Relaxed structures: CdS0.9375Te0.0625/Cd0.1875Mg0.8125S0.75Te0.25 on Cd0.8125Mg0.1875S(001)

Each layer is strained to the substrate's lattice, and an alloy is one quasirandom cell.

Bulk CdS0.9375Te0.0625, strained in its (001) plane (CdS0.9375Te0.0625), relaxed in r2SCAN+rVV10:
{"group": "P-4m2", "cell": {"a": 8.234, "c": 12.044}, "sites": [["Cd", "4j", 0, 0.2498, 0.1244], ["Cd", "4j", 0, 0.2675, 0.637], ["Cd", "4k", 0.2504, 0.5, 0.3755], ["Cd", "4k", 0.2514, 0.5, 0.8785], ["S", "1a", 0, 0, 0], ["S", "1b", 0.5, 0.5, 0], ["S", "1c", 0.5, 0.5, 0.5], ["S", "2g", 0, 0.5, 0.0004], ["S", "2g", 0, 0.5, 0.4994], ["S", "8l", 0.2523, 0.2547, 0.2461], ["Te", "1d", 0, 0, 0.5]]}

Bulk Cd0.1875Mg0.8125S0.75Te0.25, strained in its (001) plane (3 Cd, 13 Mg, 12 S and 4 Te atoms), relaxed in r2SCAN+rVV10:
32
Lattice="8.2335 0 0 0 8.2335 0 0 0 11.8577" pbc="T T T"
Mg 0.175 8.229 0.59
Mg 3.94 8.23 0.596
Mg 0.005 4.175 0.76
Mg 4.082 4.161 0.772
S 2.031 4.215 2.126
S 6.181 4.227 2.136
S 2.047 8.132 2.119
Te 6.186 8.14 2.145
Cd 1.962 2.053 3.452
Mg 2.055 6.169 3.617
Cd 6.326 2.195 3.673
Mg 6.176 6.001 3.861
S 0.083 6.132 5.115
S 4.034 6.152 5.116
S 0.108 2.051 5.216
Te 4.054 2.077 5.239
Mg 0.184 4.116 6.536
Mg 0.168 8.179 6.525
Mg 3.945 4.335 6.738
Mg 3.953 8.011 6.705
Te 6.228 4.129 8.201
S 2.007 4.21 8.17
S 2.013 8.139 8.176
Te 6.22 8.218 8.205
Cd 2.059 2.079 9.577
Mg 2.018 6.154 9.655
Mg 6.175 2.059 9.97
Mg 6.178 6.174 9.987
S 4.011 6.147 11.143
S 0.056 2.115 11.224
S 4.06 2.112 11.217
S 0.085 6.153 11.162

A superlattice of the two layers (29 Cd, 19 Mg, 41 S and 7 Te atoms), relaxed in r2SCAN:
96
Lattice="8.2335 0 0 0 8.2335 0 0 0 35.8363" pbc="T T T"
Cd 8.226 8.191 0.638
Cd 0.035 4.144 0.716
Cd 4.123 8.04 0.796
Cd 4.084 4.292 0.872
S 6.213 4.162 2.244
S 2.018 8.176 2.216
S 6.215 8.176 2.222
S 2.017 4.163 2.305
Cd 2.078 2.025 3.68
Cd 6.155 2.047 3.663
Cd 2.028 6.2 3.816
Cd 6.207 6.175 3.796
S 8.229 2.051 5.142
S 4.121 2.052 5.199
S 4.123 6.179 5.261
S 8.228 6.179 5.317
Cd 4.118 0.016 6.741
Cd 8.232 0.067 6.709
Cd 0.001 4.046 6.7
Cd 4.117 4.098 6.733
S 2.04 0.051 8.215
S 6.193 0.052 8.213
S 2.04 4.067 8.214
S 6.194 4.067 8.212
Cd 1.922 6.176 9.625
Cd 6.313 6.178 9.617
Cd 2.061 2.059 9.795
Cd 6.173 2.057 9.789
S 4.12 2.047 11.29
S 8.23 2.051 11.288
Te 4.121 6.189 11.3
S 8.23 6.19 11.29
Cd 8.233 0.008 12.814
Cd 8.21 4.117 12.773
Cd 4.143 3.969 12.936
Cd 4.117 0.15 12.979
S 2.018 4.077 14.306
S 2.015 0.055 14.396
S 6.218 0.054 14.4
S 6.22 4.073 14.379
Cd 2.076 6.138 15.767
Cd 6.161 6.175 15.819
Cd 2.023 2.117 15.897
Cd 6.208 2.07 15.955
S 0.022 6.139 17.269
S 4.098 6.139 17.315
S 4.093 2.114 17.399
S 0.023 2.114 17.459
Mg 0.145 8.181 18.584
Mg 3.972 8.22 18.611
Mg 4.134 4.154 18.794
Mg 8.219 4.2 18.767
S 2.041 4.232 20.104
S 2.041 8.12 20.094
S 6.197 4.23 20.181
Te 6.193 8.126 20.185
Cd 1.95 2.055 21.425
Mg 2.054 6.17 21.619
Cd 6.334 2.187 21.695
Mg 6.182 5.996 21.893
S 0.092 6.145 23.138
S 4.031 6.155 23.132
S 0.121 2.072 23.23
Te 4.039 2.077 23.228
Mg 0.161 8.206 24.535
Mg 0.186 4.13 24.562
Mg 3.95 4.325 24.735
Mg 3.963 8.026 24.708
Te 6.222 4.133 26.22
S 2.018 4.211 26.171
S 2.017 8.143 26.168
Te 6.218 8.232 26.222
Cd 2.06 2.077 27.571
Mg 2.029 6.159 27.637
Mg 6.172 2.066 27.998
Mg 6.176 6.185 28.001
S 0.102 6.149 29.141
S 3.998 6.147 29.143
S 0.066 2.101 29.227
S 4.046 2.098 29.227
Mg 0.198 8.208 30.439
Mg 3.904 8.218 30.47
Mg 0.044 4.171 30.591
Mg 4.06 4.151 30.62
S 6.188 4.228 31.914
S 2.032 4.218 32.014
S 2.032 8.127 32.019
Te 6.184 8.124 31.952
Cd 1.932 2.056 33.357
Cd 6.333 2.199 33.435
Mg 2.046 6.161 33.537
Mg 6.161 5.978 33.651
S 0.013 6.132 34.949
S 4.082 6.133 34.948
S 0.035 2.083 35.064
Te 4.104 2.082 35.067
